Relaxed structures: In0.75Ga0.25P/In0.625Ga0.375As on InP(001)

Each layer is strained to the substrate's lattice, and an alloy is one quasirandom cell.

A superlattice of the two layers (As24Ga12In36P24), relaxed in r2SCAN:
96
Lattice="8.3226 0 0 0 8.3226 0 0 0 34.8496" pbc="T T T"
In 0.02 8.318 0.731
In 4.148 8.317 0.717
In 0.018 4.168 0.777
Ga 4.15 4.167 0.754
P 2.205 4.176 2.133
P 6.126 4.167 2.091
P 2.1 8.307 2.196
P 6.23 8.317 2.152
In 2.148 2.094 3.598
In 6.181 2.094 3.575
In 6.184 6.229 3.593
In 2.152 6.228 3.657
P 8.319 2.091 4.933
P 8.303 6.235 4.987
P 4.172 2.078 5.141
P 4.199 6.244 5.193
Ga 4.184 0.025 6.426
In 8.297 0.025 6.403
Ga 4.186 4.136 6.418
In 8.299 4.139 6.399
P 2.191 0.002 7.713
P 2.182 4.159 7.688
P 6.128 0.103 7.807
P 6.143 4.061 7.782
Ga 6.178 2.097 9.147
In 2.145 6.227 9.148
In 6.186 6.23 9.147
In 2.134 2.094 9.151
P 8.214 2.07 10.417
P 0.002 6.256 10.509
P 4.262 2.174 10.579
P 4.168 6.145 10.673
Ga 4.19 4.138 11.949
In 8.3 4.138 11.901
In 4.186 0.022 11.973
In 8.295 0.026 11.95
P 2.176 4.131 13.24
P 6.152 4.155 13.301
P 2.083 0.019 13.381
P 6.237 0.002 13.443
In 2.116 2.122 14.799
In 6.208 2.125 14.83
In 2.118 6.192 14.75
In 6.209 6.195 14.82
P 0.012 2.105 16.215
P 0.023 6.214 16.193
P 4.149 2.176 16.326
P 4.14 6.143 16.305
Ga 4.147 4.165 17.639
In 0.017 8.315 17.631
In 0.019 4.166 17.687
In 4.143 8.317 17.682
As 2.203 4.163 19.129
As 6.125 4.166 19.075
As 2.066 8.32 19.242
As 6.256 8.318 19.187
In 2.123 2.118 20.749
In 6.203 2.119 20.681
In 6.203 6.203 20.689
In 2.123 6.204 20.753
As 8.294 2.189 22.225
As 8.295 6.134 22.229
As 4.195 2.077 22.342
As 4.194 6.246 22.346
Ga 4.206 0.001 23.692
In 8.273 0.001 23.67
Ga 4.196 4.161 23.676
Ga 8.275 4.161 23.661
As 2.071 4.161 24.926
As 2.182 0.001 25.032
As 6.237 4.161 25.101
As 6.134 0.001 25.209
In 2.112 2.117 26.524
Ga 6.202 2.115 26.524
In 2.112 6.206 26.524
Ga 6.202 6.208 26.524
As 8.219 2.068 27.906
As 8.219 6.256 27.907
As 4.259 2.189 28.02
As 4.26 6.134 28.022
In 8.288 4.161 29.445
In 4.204 0.001 29.466
In 8.273 0.002 29.497
Ga 4.217 4.161 29.475
As 2.18 4.16 30.85
As 2.094 0.002 30.988
As 6.16 4.159 30.954
As 6.221 0.003 31.093
In 2.121 2.129 32.499
In 2.121 6.195 32.493
In 6.21 2.129 32.582
In 6.209 6.195 32.572
As 0.029 2.105 34.05
As 0.026 6.219 34.038
As 4.141 6.131 34.142
As 4.139 2.191 34.154
